Relaxed structures: In0.75Al0.25P/In0.5625Ga0.4375As on InP(001)

Each layer is strained to the substrate's lattice, and an alloy is one quasirandom cell.

A superlattice of the two layers (Al5As24Ga11In32P24), relaxed in r2SCAN:
96
Lattice="8.3226 0 0 0 8.3226 0 0 0 34.6718" pbc="T T T"
In 4.168 8.298 0.643
Al 4.172 4.182 0.677
In 8.314 4.183 0.692
In 8.312 8.294 0.65
P 2.201 4.176 2.032
P 6.122 4.186 2.045
P 2.093 8.307 2.102
P 6.228 8.301 2.114
In 2.144 2.094 3.523
In 6.179 2.095 3.519
In 2.146 6.228 3.579
In 6.183 6.229 3.572
P 8.32 2.091 4.884
P 8.314 6.234 4.948
P 4.163 2.079 5.099
P 4.18 6.243 5.159
Al 4.177 0.023 6.382
In 8.299 0.026 6.368
Al 4.178 4.138 6.375
In 8.299 4.138 6.366
P 2.19 0.003 7.685
P 2.181 4.158 7.66
P 6.122 0.104 7.775
P 6.135 4.057 7.751
In 2.134 2.094 9.135
Al 6.186 2.096 9.131
In 2.14 6.228 9.133
In 6.186 6.229 9.131
P 8.219 2.072 10.411
P 0.001 6.254 10.511
P 4.266 2.182 10.569
P 4.164 6.143 10.672
In 8.305 4.135 11.916
In 4.179 0.028 11.968
In 8.302 0.03 11.958
Al 4.18 4.136 11.959
P 2.177 4.131 13.275
P 6.146 4.146 13.31
P 2.089 0.022 13.406
P 6.232 0.015 13.442
In 2.12 2.119 14.85
In 2.123 6.2 14.795
In 6.208 6.201 14.81
In 6.205 2.122 14.863
P 0 6.231 16.209
P 0.005 2.087 16.266
P 4.171 6.148 16.339
P 4.158 2.179 16.394
Ga 4.175 4.186 17.703
In 8.311 4.18 17.694
In 4.174 8.306 17.749
In 8.306 8.299 17.703
As 2.173 4.243 19.125
As 6.153 4.166 19.185
As 6.252 0.004 19.338
As 2.067 8.23 19.277
Ga 6.229 2.139 20.627
Ga 2.095 6.182 20.616
Ga 6.229 6.191 20.614
In 2.093 2.13 20.666
As 8.319 6.137 21.965
As 4.166 6.151 21.987
As 4.28 2.174 22.107
As 8.205 2.184 22.084
Ga 4.2 4.202 23.485
Ga 8.283 4.201 23.479
In 4.201 8.286 23.503
In 8.277 8.284 23.503
As 2.08 4.168 24.787
As 6.243 4.269 24.911
As 2.088 0.009 24.999
As 6.227 8.218 25.122
In 6.228 2.142 26.478
In 2.103 2.154 26.47
In 2.101 6.184 26.464
Ga 6.232 6.181 26.468
As 8.218 6.221 27.886
As 0.006 2.083 28.01
As 4.274 6.124 27.959
As 4.165 2.2 28.084
Ga 4.209 4.204 29.502
In 8.287 4.194 29.51
In 4.201 8.285 29.464
In 8.275 8.273 29.512
As 2.183 4.275 30.897
As 6.151 4.164 31.028
As 2.099 8.201 31.002
As 6.212 0.001 31.133
In 2.116 2.111 32.38
Ga 6.197 2.117 32.445
Ga 2.124 6.2 32.411
Ga 6.205 6.209 32.435
As 0.009 6.215 33.723
As 8.238 2.099 33.804
As 4.158 6.135 33.837
As 4.237 2.185 33.918
